Relaxed point defects in Na2PSe2S (C2/m)

Each is one defect in a periodic cell, named by the atoms that it adds and removes. Nearby atoms may have rearranged, and its site needn't be the most stable one. Unless it was free, the lattice is the bulk crystal's, which may come from another functional.

Na in place of one Se atom (Na17P8S8Se15, charge +1), loosely relaxed in r2SCAN+rVV10:
48
Lattice="-5.7201 -5.8673 7.4272 -5.7201 5.8673 7.4272 -7.8749 -5.8673 -7.2117" pbc="T T T"
Na -5.566 -4.079 -3.558
Se -7.824 -4.051 -1.673
Se -4.481 -1.823 -1.724
S -11.619 -5.85 -1.515
Se -11.346 -1.791 -1.541
Na -10.163 -7.714 0.013
Na -10.195 -3.927 0.142
Na -6.816 -1.92 0.112
P -6.821 -5.885 1.232
P -3.427 -0.007 1.175
P -10.227 0.043 1.27
P -13.503 -6.077 1.393
Se -2.367 -1.816 1.749
S -5.368 -0.004 1.746
S -8.781 -5.867 1.826
Se -5.749 -4.083 1.824
Se -9.122 -1.728 1.894
S -12.166 0.02 1.869
Se -12.563 -4.096 1.956
Na -4.569 -1.92 3.739
Na -4.598 1.917 3.746
Na -11.329 -5.846 3.774
Na -14.852 -3.947 3.818
Na -7.88 -3.838 3.792
Na -11.386 -1.934 3.77
Na -15.019 -7.882 3.916
S -7.175 -5.902 5.709
Se -10.169 -4.053 5.718
Se -13.562 -1.823 5.735
Se -6.777 1.761 5.732
S -14.002 -5.91 5.811
Se -17.006 -4.043 5.832
Se -6.707 -1.865 5.751
S -10.562 -0.04 5.807
P -9.096 -5.877 6.324
P -15.951 -5.861 6.418
P -12.514 -0.018 6.369
P -5.672 -0.023 6.36
Na -5.739 -4.085 7.38
Na -12.556 -3.978 7.522
Na -9.111 -1.848 7.453
Na -9.1 1.792 7.507
Na -5.746 3.937 7.456
Se -8.105 -4.032 9.151
Se -11.47 -1.826 9.231
S -7.623 -0.113 9.154
Se -14.95 -3.949 9.254
Na -13.581 -2.062 11.224

Na in place of one Se atom (Na17P8S8Se15, charge +3), relaxed in r2SCAN+rVV10:
48
Lattice="-5.7201 -5.8673 7.4272 -5.7201 5.8673 7.4272 -7.8749 -5.8673 -7.2117" pbc="T T T"
Na -5.446 -4.081 -3.529
Se -7.766 -4.092 -1.72
Se -4.488 -1.815 -1.717
S -11.596 -5.974 -1.603
Se -11.332 -1.818 -1.575
Na -9.967 -7.865 -0.013
Na -10.082 -3.958 0.042
Na -6.837 -1.893 0.085
Na -13.514 -1.685 0.265
P -14.041 -5.172 0.871
P -6.87 -5.9 1.24
P -3.381 -0.035 1.175
P -10.184 0.001 1.274
S -8.85 -5.936 1.746
Se -2.283 -1.85 1.694
Se -9.125 -1.818 1.841
S -5.302 -0.056 1.804
Se -12.476 -4.097 1.874
Se -5.938 -4.039 1.876
S -12.106 0.053 1.923
Na -4.531 -2.139 3.618
Na -8.094 -3.951 3.718
Na -4.501 1.946 3.671
Na -11.204 -1.789 3.855
Na -14.94 -7.998 3.978
Na -14.819 -3.776 3.951
Na -11.655 -5.83 4.054
S -7.181 -5.881 5.667
Se -6.742 -2.01 5.731
Se -13.398 -1.878 5.724
S -14.006 -5.907 5.783
Se -10.207 -4.064 5.757
Se -17.017 -4.067 5.854
S -10.477 0.002 5.9
Se -6.825 1.688 6.061
P -5.603 -0.291 6.211
P -9.086 -5.877 6.327
P -15.949 -5.881 6.414
P -12.451 -0.027 6.384
Na -5.702 -4.184 7.405
Na -9.196 -1.91 7.504
Na -12.485 -4.003 7.602
Na -9.413 1.915 7.618
Se -8.031 -4.07 9.152
S -7.686 0.012 9.155
Se -14.818 -4.059 9.29
Se -11.481 -1.793 9.317
Na -13.703 -1.936 11.175

Na in place of one Se atom (Na17P8S8Se15, charge -1), loosely relaxed in r2SCAN+rVV10:
48
Lattice="-5.7201 -5.8673 7.4272 -5.7201 5.8673 7.4272 -7.8749 -5.8673 -7.2117" pbc="T T T"
Na -5.725 -4.222 -3.632
Se -4.777 -2.009 -2.387
Se -7.969 -4.269 -1.729
Se -11.33 -1.772 -1.548
S -11.621 -5.915 -1.402
Na -6.698 -1.926 -0.184
Na -10.112 -7.792 0.082
Na -10.197 -3.943 0.139
P -6.814 -5.89 1.232
P -3.224 0.263 1.217
P -10.166 -0.052 1.259
P -13.638 -5.947 1.43
S -8.777 -5.867 1.803
Se -5.767 -4.041 1.758
Se -8.987 -1.808 1.788
Se -2.377 -1.75 1.791
Se -12.58 -4.002 1.906
S -12.099 -0.169 1.869
S -5.202 0.227 1.869
Na -11.263 -5.698 3.668
Na -4.601 -1.811 3.685
Na -15.033 -7.483 3.83
Na -14.907 -3.697 3.821
Na -7.819 -4.018 3.904
Na -11.217 -2.057 3.869
Na -4.419 1.96 3.859
Se -6.731 1.75 5.643
S -7.274 -6.097 5.701
Se -10.114 -4.105 5.749
S -14.04 -5.768 5.772
Se -13.488 -1.98 5.831
Se -6.74 -1.885 5.806
S -10.567 -0.101 5.849
Se -17.113 -4.036 5.929
P -9.245 -6.124 6.426
P -15.97 -5.83 6.429
P -12.52 -0.095 6.386
P -5.701 -0.032 6.391
Na -9.212 2.093 7.233
Na -5.94 -4.269 7.426
Na -5.838 3.923 7.412
Na -12.42 -4.028 7.589
Na -9.05 -1.975 7.662
S -7.764 0.221 9.062
Se -14.897 -4.075 9.266
Se -11.491 -1.817 9.331
Se -7.763 -3.916 9.675
Na -13.717 -2.09 11.179

Na in place of one Se atom (Na17P8S8Se15, charge +2, atomic moments summing to 0.6 μB), relaxed in r2SCAN+rVV10:
48
Lattice="-5.7201 -5.8673 7.4272 -5.7201 5.8673 7.4272 -7.8749 -5.8673 -7.2117" pbc="T T T"
Na -5.454 -4.122 -3.543
Se -7.734 -4.062 -1.695
Se -4.446 -1.861 -1.686
Se -11.355 -1.811 -1.571
S -11.675 -5.84 -1.52
Na -10.109 -7.729 0.006
Na -10.094 -3.925 0.06
Na -6.794 -1.919 0.141
P -14.093 -5.057 1.009
P -6.8 -5.875 1.233
P -3.378 -0.041 1.185
P -10.216 0.014 1.269
S -8.769 -5.856 1.779
Se -5.764 -4.06 1.839
Se -2.319 -1.856 1.763
S -5.311 -0.036 1.773
Se -9.122 -1.771 1.875
S -12.15 0.005 1.88
Se -12.327 -4.271 2.025
Na -4.57 -2.001 3.723
Na -4.566 1.955 3.67
Na -7.93 -3.873 3.775
Na -11.347 -1.898 3.784
Na -14.95 -8.041 4.01
Na -14.811 -3.86 3.952
Na -11.664 -5.929 4.178
Se -6.919 1.721 5.442
S -7.152 -5.919 5.687
Se -10.16 -4.09 5.745
S -14.009 -5.941 5.826
Se -17.001 -4.055 5.841
Se -6.714 -1.91 5.834
Se -13.497 -1.847 5.76
S -10.497 -0.068 5.833
P -5.755 -0.003 6.188
P -9.059 -5.906 6.334
P -15.966 -5.884 6.42
P -12.451 -0.035 6.378
Na -5.712 -4.177 7.377
Na -5.733 3.941 7.429
Na -9.149 -1.908 7.486
Na -9.183 1.827 7.51
Na -12.508 -3.991 7.579
Se -8.036 -4.074 9.16
Se -14.91 -3.995 9.237
Se -11.451 -1.805 9.268
S -7.646 -0.136 9.262
Na -13.656 -1.949 11.135

Na in place of one S atom (Na17P8S7Se16, charge +3), relaxed in r2SCAN+rVV10:
48
Lattice="-5.7201 -5.8673 7.4272 -5.7201 5.8673 7.4272 -7.8749 -5.8673 -7.2117" pbc="T T T"
Na -5.572 -3.642 -3.463
Na -9.382 -5.872 -3.349
Se -7.894 -4.052 -1.693
Se -4.293 -1.824 -1.697
S -11.662 -5.872 -1.559
Se -11.174 -1.809 -1.455
Na -6.672 -1.885 -0.081
Na -10.19 -7.69 0.178
Na -10.19 -4.043 0.174
P -6.86 -5.867 1.177
P -9.56 0 1.174
P -3.441 -0.002 1.167
P -13.608 -5.87 1.306
Se -5.788 -4.048 1.737
S -5.385 0 1.717
S -8.77 -5.864 1.835
Se -2.376 -1.82 1.8
Se -12.533 -7.683 1.91
Se -12.528 -4.061 1.909
Se -8.985 -1.865 1.956
Na -4.682 -2.009 3.702
Na -4.676 2.007 3.695
Na -14.79 -7.797 3.818
Na -14.785 -3.941 3.816
Na -7.773 -4.033 3.854
Na -11.295 -2.23 3.964
Se -6.848 -1.774 5.631
Se -6.841 1.776 5.627
S -13.871 -5.869 5.704
Se -10.006 -4.039 5.733
Se -13.614 -1.818 5.737
S -10.609 -0.004 5.682
S -7.037 -5.871 5.837
Se -16.887 -4.056 5.976
P -5.741 -0.001 6.231
P -9 -5.867 6.339
P -12.521 -0.001 6.329
P -15.788 -5.868 6.364
Na -12.389 -3.982 7.345
Na -5.816 -3.83 7.33
Na -5.816 3.823 7.337
Na -9.101 -1.825 7.478
Na -9.102 1.823 7.463
S -7.664 0.002 9.134
Se -8.087 -4.056 9.228
Se -11.513 -1.821 9.168
Se -14.702 -4.005 9.386
Na -13.502 -1.831 11.282

Na in place of one S atom (Na17P8S7Se16, charge -1), loosely relaxed in r2SCAN+rVV10:
48
Lattice="-5.7201 -5.8673 7.4272 -5.7201 5.8673 7.4272 -7.8749 -5.8673 -7.2117" pbc="T T T"
Na -5.602 -3.54 -3.607
Na -9.36 -5.856 -3.278
S -11.691 -6.013 -1.674
Se -7.941 -4.049 -1.588
Se -4.298 -1.929 -1.598
Se -11.115 -1.96 -1.54
Na -10.249 -7.816 0.024
Na -6.745 -1.834 -0.005
Na -13.519 -2.174 0.167
Na -10.356 -4.008 0.49
P -6.715 -5.906 1.187
P -3.383 0.002 1.152
P -13.382 -5.527 1.286
P -10.336 -0.073 1.368
Se -5.746 -4.046 1.749
S -8.654 -6.057 1.772
Se -2.209 -1.756 1.795
Se -8.917 -1.711 1.847
S -5.307 -0.045 1.756
Se -12.41 -7.501 1.944
Se -12.527 -3.707 2.552
Na -8.043 -4.1 3.662
Na -4.586 -2.099 3.651
Na -14.652 -7.597 3.811
Na -4.627 1.924 3.776
Na -14.92 -4.026 3.945
Na -10.856 -1.911 3.935
Se -6.994 -1.937 5.071
Se -6.81 1.688 5.59
S -7.102 -5.887 5.746
Se -10.246 -4.213 5.732
Se -13.375 -1.8 5.666
S -10.531 0.218 5.714
Se -17.083 -4.2 5.848
S -13.973 -5.81 5.89
P -5.841 -0.278 6.205
P -9.034 -5.909 6.32
P -12.445 0.055 6.355
P -15.904 -5.934 6.543
Na -5.857 -3.568 7.203
Na -8.924 -1.772 7.272
Na -8.967 1.846 7.545
Na -12.57 -4.004 7.602
Se -11.263 -1.802 9.13
S -7.524 0.09 9.092
Se -8.05 -4.016 9.192
Se -14.993 -4.018 9.254
Na -13.56 -2.161 11.178

Na in place of one S atom (Na17P8S7Se16, charge -3), loosely relaxed in r2SCAN+rVV10:
48
Lattice="-5.7201 -5.8673 7.4272 -5.7201 5.8673 7.4272 -7.8749 -5.8673 -7.2117" pbc="T T T"
Na -8.265 -5.379 -4.143
Se -4.5 -1.744 -1.753
S -11.749 -5.667 -1.628
Se -7.932 -4.254 -1.505
Se -11.209 -1.732 -1.493
Na -6.661 -2.132 0.148
Na -10.21 -3.982 0.248
Na -10.537 -7.828 0.836
P -3.52 0.058 1.125
P -13.474 -5.925 1.221
P -6.718 -5.705 1.264
P -10.114 0.012 1.435
Se -2.308 -1.664 1.728
S -5.447 0.026 1.676
Se -8.914 -1.847 1.796
Se -12.708 -3.912 1.855
S -8.702 -5.721 1.987
Se -5.49 -4.047 2.303
Se -12.576 -8.977 2.384
Na -4.709 2.115 3.648
Na -10.932 -2.08 3.675
Na -14.891 -4.115 3.838
Na -7.88 -3.794 3.787
Na -4.567 -1.807 3.753
Na -14.544 -7.839 3.977
Na -10.742 1.72 4.046
Se -13.45 -1.852 4.634
Se -6.877 -1.663 5.591
Se -7.003 1.903 5.568
S -7.188 -5.823 5.73
Se -10.154 -3.981 5.708
S -13.899 -5.886 5.887
S -10.686 -0.208 5.912
Se -16.831 -3.964 6.007
P -5.818 0.163 6.233
P -9.14 -5.821 6.3
P -12.743 -0.404 6.41
P -15.804 -5.819 6.598
Na -12.699 -3.557 7.088
Na -5.809 -3.793 7.208
Na -5.821 3.921 7.224
Na -9.184 -1.82 7.531
Na -9.198 1.771 7.607
Se -8.175 -3.982 9.124
S -7.578 -0.13 9.099
Se -14.46 -4.139 9.276
Se -11.513 -1.822 9.297
Na -13.709 -1.867 11.12

Na in place of one S atom (Na17P8S7Se16, charge +2, atomic moments summing to 0.6 μB), relaxed in r2SCAN+rVV10:
48
Lattice="-5.7201 -5.8673 7.4272 -5.7201 5.8673 7.4272 -7.8749 -5.8673 -7.2117" pbc="T T T"
Na -5.488 -3.673 -3.501
Na -9.267 -5.874 -3.363
Se -7.811 -4.055 -1.696
Se -4.309 -1.838 -1.659
S -11.601 -5.852 -1.586
Se -11.133 -1.835 -1.556
Na -6.719 -1.85 0.008
Na -10.142 -7.743 0.111
Na -10.145 -3.999 0.17
P -6.773 -5.868 1.183
P -3.363 -0.001 1.154
P -13.562 -5.87 1.267
P -10.011 -0.006 1.259
Se -5.74 -4.033 1.748
S -8.706 -5.89 1.776
Se -2.245 -1.801 1.764
S -5.287 -0.016 1.765
Se -12.467 -7.665 1.873
Se -12.515 -4.046 1.873
Se -9.052 -1.835 1.906
Na -4.564 -2.049 3.688
Na -4.588 2.042 3.688
Na -14.689 -7.74 3.84
Na -14.737 -4.002 3.827
Na -7.885 -3.967 3.763
Na -11.171 -2.163 3.913
Se -6.752 -1.807 5.593
Se -6.799 1.764 5.587
S -7.06 -5.85 5.734
Se -13.494 -1.827 5.718
S -10.514 0.018 5.691
S -13.862 -5.85 5.78
Se -10.084 -4.076 5.757
Se -16.894 -4.074 5.87
P -5.687 -0.006 6.191
P -9 -5.872 6.318
P -12.427 0.002 6.334
P -15.791 -5.875 6.413
Na -5.73 3.861 7.236
Na -5.719 -3.869 7.297
Na -9.048 -1.86 7.418
Na -12.446 -4.007 7.486
Na -9.05 1.841 7.479
S -7.623 -0.027 9.083
Se -7.995 -4.055 9.198
Se -11.408 -1.804 9.175
Se -14.826 -4.014 9.33
Na -13.558 -1.909 11.192

P in place of one Na atom (Na15P9S8Se16, charge +2), loosely relaxed in r2SCAN+rVV10:
48
Lattice="-5.7201 -5.8673 7.4272 -5.7201 5.8673 7.4272 -7.8749 -5.8673 -7.2117" pbc="T T T"
Na -5.596 -3.896 -3.506
Se -4.37 -1.78 -1.687
Se -7.859 -4.031 -1.6
S -11.655 -5.937 -1.498
Se -11.295 -1.805 -1.524
Na -6.817 -1.836 0.135
Na -10.113 -7.761 0.182
Na -10.164 -3.978 0.17
Na -13.567 -1.936 0.211
P -3.274 0.022 1.109
P -6.817 -5.852 1.263
P -10.268 0.061 1.347
P -13.686 -5.978 1.357
Se -12.682 -8.004 1.76
Se -2.234 -1.771 1.752
S -5.144 0.173 1.846
S -8.761 -5.847 1.85
Se -5.759 -4.036 1.864
Se -9.251 -1.78 1.936
S -12.229 0.123 1.902
Se -12.418 -4.408 2.085
Na -8.039 -3.879 3.718
Na -4.476 -1.985 3.66
Na -14.78 -3.895 3.912
Na -11.428 -1.863 3.866
Na -4.611 2.058 3.857
Na -14.779 -7.842 4.033
Se -6.942 1.489 5.618
S -7.098 -5.728 5.743
Se -10.199 -4.041 5.74
Se -13.571 -1.799 5.806
S -10.576 0.037 5.816
S -14.07 -5.785 5.867
Se -6.714 -2.104 5.889
Se -17.118 -4.02 5.957
P -9.061 -5.805 6.285
P -5.686 -0.101 6.329
P -12.518 0.019 6.41
P -15.991 -5.839 6.512
Na -12.536 -3.96 7.546
P -5.834 -3.756 7.466
Na -9.257 -1.844 7.459
Na -9.177 1.901 7.525
Se -7.819 -3.965 9.026
S -7.716 -0.081 9.188
Se -11.486 -1.811 9.289
Se -14.856 -4.045 9.356
Na -13.654 -1.891 11.208

P in place of one Na atom (Na15P9S8Se16, charge -2), relaxed in r2SCAN+rVV10:
48
Lattice="-5.7201 -5.8673 7.4272 -5.7201 5.8673 7.4272 -7.8749 -5.8673 -7.2117" pbc="T T T"
Na -5.683 -4.155 -3.473
Se -8.086 -3.587 -2.098
Se -4.523 -1.822 -1.962
Se -11.09 -1.65 -1.847
S -11.633 -5.956 -1.597
Na -6.857 -1.87 -0.16
Na -10.07 -4.029 -0.089
Na -10.178 -7.767 0.194
Na -13.809 -9.827 0.558
P -3.401 -0.048 1.108
P -13.551 -5.775 1.325
P -10.233 -0.041 1.301
Se -2.415 -1.988 1.622
Se -5.804 -4.035 1.72
S -5.405 -0.235 1.66
S -8.713 -5.916 1.821
Se -12.365 -3.984 1.777
Se -9.136 -1.862 1.775
S -12.175 -0.125 1.884
Se -12.504 -7.551 2.011
Na -4.571 -2.097 3.64
Na -4.693 1.655 3.605
Na -7.946 -3.954 3.782
Na -14.738 -3.688 3.869
Na -11.333 -2.117 3.911
P -14.875 -7.934 4.067
Se -6.748 1.747 5.586
S -7.174 -5.901 5.76
Se -10.098 -4.047 5.847
Se -6.766 -1.877 5.766
S -10.482 -0.238 5.871
S -13.971 -5.488 5.965
Se -17.168 -3.981 6.01
Se -13.477 -2.004 5.959
P -9.149 -5.985 6.314
P -5.678 -0.046 6.266
P -15.887 -5.676 6.464
P -12.476 -0.068 6.454
Na -9.215 1.875 7.265
Na -5.768 3.915 7.354
Na -9.029 -1.865 7.725
Na -12.396 -3.95 7.79
P -12.465 -0.111 8.679
S -7.6 0.303 9.052
Se -14.946 -4.103 9.437
Se -11.343 -1.793 9.54
Se -7.977 -3.525 9.861
Na -13.658 -1.955 11.215

P in place of one Na atom (Na15P9S8Se16, charge -4), loosely relaxed in r2SCAN+rVV10:
48
Lattice="-5.7201 -5.8673 7.4272 -5.7201 5.8673 7.4272 -7.8749 -5.8673 -7.2117" pbc="T T T"
Na -5.8 -4.248 -3.584
Se -11.577 -9.649 -2.005
Se -8.102 -3.555 -1.961
Se -4.654 -1.806 -1.882
S -11.618 -5.839 -1.561
Na -10.201 -7.921 -0.005
Na -7.003 -1.785 0.073
Na -9.996 -3.827 0.205
Na -13.578 -9.826 0.339
Na -13.629 -1.925 0.267
P -3.342 0.001 1.082
P -13.534 -5.794 1.345
P -10.01 -0.342 1.255
Se -2.509 -1.998 1.615
S -5.346 0.006 1.673
S -8.711 -6.008 1.79
Se -5.671 -4.187 1.754
Se -12.407 -7.571 1.908
Se -12.412 -3.986 1.881
S -12.037 -0.331 1.887
Se -8.872 -2.008 2.431
Na -4.781 -1.849 3.556
Na -4.565 1.893 3.732
Na -7.823 -4.17 3.819
Na -14.836 -3.646 3.81
Na -11.264 -2.147 3.95
P -14.949 -7.927 4.18
Se -16.837 -7.512 5.533
S -7.188 -6.07 5.713
Se -6.852 -1.701 5.741
Se -6.688 1.882 5.67
S -14.119 -5.367 5.84
Se -10.045 -4.055 5.845
Se -13.462 -1.971 5.866
S -10.447 -0.254 5.88
P -9.16 -6.015 6.309
P -5.658 0.036 6.295
P -16.083 -5.418 6.435
P -12.44 -0.068 6.445
Na -9.2 1.847 7.219
Na -12.559 -3.971 7.699
Na -9.017 -1.914 7.773
P -12.464 -0.164 8.656
S -7.598 0.247 9.052
Se -14.996 -4.159 9.414
Se -11.417 -1.921 9.448
Se -7.864 -3.573 9.854
Na -13.813 -2.168 11.13

P in place of one Na atom (Na15P9S8Se16, charge +1, atomic moments summing to 0.6 μB), relaxed in r2SCAN+rVV10:
48
Lattice="-5.7201 -5.8673 7.4272 -5.7201 5.8673 7.4272 -7.8749 -5.8673 -7.2117" pbc="T T T"
Na -5.631 -3.865 -3.561
Se -4.535 -1.837 -1.677
Se -7.872 -4.04 -1.602
S -11.584 -5.741 -1.499
Se -11.238 -1.836 -1.434
Na -10.16 -7.733 0.097
Na -6.807 -1.872 0.162
Na -10.143 -3.953 0.286
Na -13.499 -1.783 0.384
P -3.362 -0.014 1.114
P -13.697 -5.907 1.226
P -6.792 -5.873 1.243
P -10.176 0.028 1.396
Se -12.79 -7.991 1.625
S -8.734 -5.898 1.839
Se -2.315 -1.781 1.804
Se -5.732 -4.07 1.87
S -5.229 0.138 1.86
Se -9.067 -1.759 2.004
S -12.095 0.021 2.023
Se -12.416 -4.463 2.188
Na -7.993 -3.997 3.782
Na -4.513 -1.907 3.811
Na -4.545 2.146 3.807
Na -14.818 -3.958 3.895
Na -11.32 -1.931 3.882
Na -14.778 -7.79 3.981
S -7.224 -5.947 5.721
Se -10.26 -4.111 5.717
Se -13.547 -1.81 5.768
S -10.57 0.05 5.786
Se -6.724 2.048 5.817
S -14.012 -5.82 5.883
Se -17.061 -4.077 5.944
Se -6.771 -2.327 5.865
P -5.688 0.155 6.176
P -9.16 -5.901 6.274
P -12.512 0.015 6.385
P -15.93 -5.859 6.547
P -5.994 -3.743 7.401
Na -9.254 -1.868 7.367
Na -12.542 -3.972 7.533
Na -9.158 1.917 7.474
Se -7.961 -3.964 9.018
S -7.735 -0.044 9.073
Se -11.465 -1.836 9.245
Se -14.845 -3.999 9.33
Na -13.696 -2.031 11.207

P in place of one Na atom (Na15P9S8Se16, charge -1, atomic moments summing to 0.6 μB), loosely relaxed in r2SCAN+rVV10:
48
Lattice="-5.7201 -5.8673 7.4272 -5.7201 5.8673 7.4272 -7.8749 -5.8673 -7.2117" pbc="T T T"
Na -5.614 -4.073 -3.567
Se -7.924 -3.728 -1.927
Se -4.516 -1.813 -1.931
Se -11.038 -1.714 -1.872
S -11.658 -5.924 -1.579
Na -6.825 -1.802 -0.115
Na -10.12 -4.033 -0.022
Na -10.219 -7.779 0.169
Na -13.758 -9.828 0.518
P -3.415 -0.027 1.117
P -6.789 -5.909 1.243
P -10.196 -0.04 1.269
P -13.564 -5.813 1.362
Se -5.826 -3.996 1.71
Se -2.424 -1.944 1.664
S -5.411 -0.172 1.674
S -8.746 -5.898 1.81
Se -12.418 -4 1.822
Se -9.118 -1.863 1.761
S -12.138 -0.107 1.853
Se -12.484 -7.581 2.015
Na -4.759 1.704 3.626
Na -4.595 -2.045 3.657
Na -7.953 -3.932 3.795
Na -14.739 -3.714 3.829
Na -11.326 -2.108 3.879
P -14.881 -8.154 4.163
Se -6.793 1.749 5.638
S -7.174 -5.884 5.772
Se -10.101 -4.028 5.84
Se -6.774 -1.877 5.779
S -10.53 -0.157 5.83
S -13.928 -5.535 5.891
Se -17.135 -4.034 5.934
Se -13.54 -1.93 5.885
P -9.15 -5.963 6.319
P -5.702 -0.04 6.295
P -15.835 -5.694 6.427
P -12.491 -0.078 6.423
Na -9.203 1.881 7.338
Na -5.795 3.913 7.394
Na -12.4 -3.933 7.706
Na -9.027 -1.883 7.716
S -7.612 0.194 9.131
Se -14.886 -4.099 9.366
Se -11.381 -1.753 9.454
Se -7.969 -3.628 9.88
Na -13.658 -1.925 11.219

P in place of one Na atom (Na15P9S8Se16, charge -3, atomic moments summing to 0.6 μB), loosely relaxed in r2SCAN+rVV10:
48
Lattice="-5.7201 -5.8673 7.4272 -5.7201 5.8673 7.4272 -7.8749 -5.8673 -7.2117" pbc="T T T"
Na -5.769 -4.096 -3.416
Se -8.184 -3.599 -2.069
Se -4.528 -1.85 -1.96
S -11.615 -5.953 -1.615
Na -10.191 -3.887 -0.123
Na -6.894 -1.905 -0.123
Na -10.094 -7.792 0.211
Na -13.714 -9.771 0.506
P -3.375 -0.062 1.105
P -13.524 -5.784 1.293
P -10.176 0.101 1.405
Se -2.385 -2.005 1.61
Se -5.747 -4.06 1.719
S -5.372 -0.256 1.679
S -8.7 -5.871 1.789
Se -12.403 -3.952 1.795
Se -12.411 -7.519 1.947
Se -9.151 -1.804 1.868
S -12.146 -0.037 1.965
Na -4.618 1.688 3.603
Na -4.526 -2.121 3.67
Na -7.96 -3.91 3.766
Na -14.766 -3.842 3.916
Na -11.342 -2.065 3.894
P -15.02 -7.981 4.082
Se -17.025 -7.689 5.243
Se -6.72 1.778 5.575
Se -6.766 -1.841 5.718
S -7.201 -5.889 5.753
Se -10.16 -4.084 5.84
Se -13.443 -2.019 5.946
S -10.46 -0.244 5.884
S -14.001 -5.572 6.041
Se -17.107 -3.976 6.025
P -5.659 -0.019 6.237
P -9.178 -6.002 6.319
P -12.464 -0.06 6.426
P -15.94 -5.774 6.569
Na -9.179 1.861 7.241
Na -5.694 3.987 7.344
Na -9.025 -1.925 7.701
Na -12.474 -4.01 7.827
P -12.456 -0.109 8.648
S -7.587 0.238 8.999
Se -11.372 -1.821 9.489
Se -14.887 -3.995 9.695
Se -7.92 -3.613 9.756
Na -13.648 -1.889 11.218

P in place of one Se atom (Na16P9S8Se15, charge +1), relaxed in r2SCAN+rVV10:
48
Lattice="-5.7201 -5.8673 7.4272 -5.7201 5.8673 7.4272 -7.8749 -5.8673 -7.2117" pbc="T T T"
Na -5.609 -3.918 -3.583
Se -4.532 -1.759 -1.721
Se -7.817 -4.02 -1.64
Se -11.311 -1.791 -1.552
S -11.649 -5.889 -1.505
Na -10.168 -3.995 0.08
Na -10.17 -7.768 0.212
Na -6.817 -1.875 0.168
P -6.801 -5.862 1.234
P -3.379 0.015 1.153
P -13.767 -6.033 1.262
P -10.236 -0.007 1.313
Se -2.347 -1.833 1.734
S -8.742 -5.826 1.82
Se -5.705 -4.071 1.831
S -5.303 0.041 1.786
Se -9.248 -1.873 1.883
S -12.178 0.044 1.909
P -12.345 -7.196 2.256
Se -12.204 -4.811 2.32
Na -4.558 -1.97 3.711
Na -4.516 2.008 3.715
Na -7.93 -3.871 3.756
Na -14.776 -3.926 3.947
Na -11.355 -1.871 3.885
Na -14.793 -7.808 3.952
S -7.194 -5.884 5.666
Se -10.172 -4.028 5.703
Se -6.803 -1.793 5.704
Se -6.723 1.875 5.738
Se -13.6 -1.775 5.776
S -10.56 0.001 5.789
S -13.999 -5.881 5.867
Se -16.976 -4.027 5.886
P -5.714 0.019 6.242
P -9.126 -5.852 6.291
P -12.504 0.018 6.379
P -15.933 -5.861 6.469
Na -5.744 -4.072 7.316
Na -9.181 1.928 7.39
Na -5.742 4.122 7.392
Na -12.527 -3.972 7.489
Na -9.192 -1.891 7.466
S -7.775 0.032 9.127
Se -8.012 -4.04 9.168
Se -14.827 -4.111 9.339
Se -11.501 -1.833 9.251
Na -13.73 -1.967 11.177

P in place of one Se atom (Na16P9S8Se15, charge +2, atomic moments summing to 0.5 μB), relaxed in r2SCAN+rVV10:
48
Lattice="-5.7201 -5.8673 7.4272 -5.7201 5.8673 7.4272 -7.8749 -5.8673 -7.2117" pbc="T T T"
Na -5.482 -3.988 -3.56
Se -4.601 -1.731 -1.753
Se -7.724 -3.989 -1.687
Se -11.407 -1.769 -1.544
S -11.612 -5.92 -1.449
Na -10.085 -3.95 -0.035
Na -10.028 -7.825 0.14
Na -6.833 -1.858 0.184
P -3.412 0.011 1.134
P -6.813 -5.87 1.217
P -13.731 -5.978 1.296
P -10.238 -0.009 1.292
Se -2.387 -1.843 1.711
S -8.771 -5.81 1.765
Se -5.713 -4.094 1.837
Se -9.278 -1.897 1.849
S -5.33 0.051 1.779
S -12.17 0.084 1.918
P -12.236 -7.094 2.361
Se -12.093 -4.835 2.401
Na -7.942 -3.87 3.744
Na -4.574 -1.963 3.709
Na -4.523 1.978 3.714
Na -11.317 -1.815 3.873
Na -14.947 -7.913 4.012
Na -14.865 -3.851 4
S -7.231 -5.903 5.641
Se -10.187 -4.01 5.674
Se -13.558 -1.759 5.714
S -14.053 -5.91 5.811
Se -6.794 -1.791 5.768
S -10.513 -0.02 5.823
Se -6.682 1.866 5.806
Se -17.015 -4.008 5.911
P -9.157 -5.844 6.268
P -5.681 0.004 6.259
P -15.978 -5.862 6.449
P -12.469 0.021 6.364
Na -5.786 -4.124 7.304
Na -12.53 -4 7.431
Na -9.208 1.943 7.375
Na -5.774 4.177 7.441
Na -9.218 -1.9 7.497
Se -8.032 -4.05 9.149
Se -11.561 -1.857 9.243
S -7.704 0.023 9.229
Se -14.78 -4.138 9.312
Na -13.766 -1.967 11.172

P in place of one S atom (Na16P9S7Se16, charge +1, atomic moments summing to 1 μB), relaxed in r2SCAN+rVV10:
48
Lattice="-5.7201 -5.8673 7.4272 -5.7201 5.8673 7.4272 -7.8749 -5.8673 -7.2117" pbc="T T T"
Na -5.595 -3.743 -3.428
S -11.654 -5.864 -1.558
Se -7.872 -4.064 -1.633
Se -11.256 -1.821 -1.557
Se -4.413 -1.817 -1.624
Na -10.198 -7.715 0.114
Na -10.203 -4.022 0.132
Na -6.776 -1.9 0.095
P -6.826 -5.869 1.243
P -10.142 -0.003 1.236
P -3.37 -0.001 1.215
P -13.598 -5.869 1.32
S -8.767 -5.874 1.833
Se -5.777 -4.05 1.847
Se -2.284 -1.801 1.798
S -5.314 -0.007 1.799
Se -12.51 -7.676 1.908
Se -12.528 -4.051 1.909
Se -9.18 -1.833 1.914
P -12.151 -0.011 1.94
Na -4.539 -1.971 3.73
Na -4.548 1.971 3.727
Na -7.96 -3.955 3.811
Na -14.725 -7.846 3.883
Na -14.74 -3.892 3.881
Na -11.297 -2.123 3.999
Se -6.805 -1.791 5.635
Se -6.822 1.773 5.632
S -7.142 -5.865 5.746
S -13.961 -5.863 5.848
Se -10.152 -4.068 5.806
Se -13.572 -1.821 5.797
S -10.579 0.005 5.796
Se -16.991 -4.061 5.872
P -5.717 -0.003 6.249
P -15.905 -5.871 6.401
P -9.071 -5.871 6.371
P -12.519 -0.003 6.391
Na -5.812 -3.885 7.332
Na -5.811 3.877 7.314
Na -9.109 -1.872 7.501
Na -9.107 1.865 7.52
Na -12.502 -3.972 7.55
Se -8.019 -4.06 9.226
S -7.65 -0.009 9.162
Se -14.927 -4.029 9.344
Se -11.479 -1.809 9.276
Na -13.664 -1.92 11.24
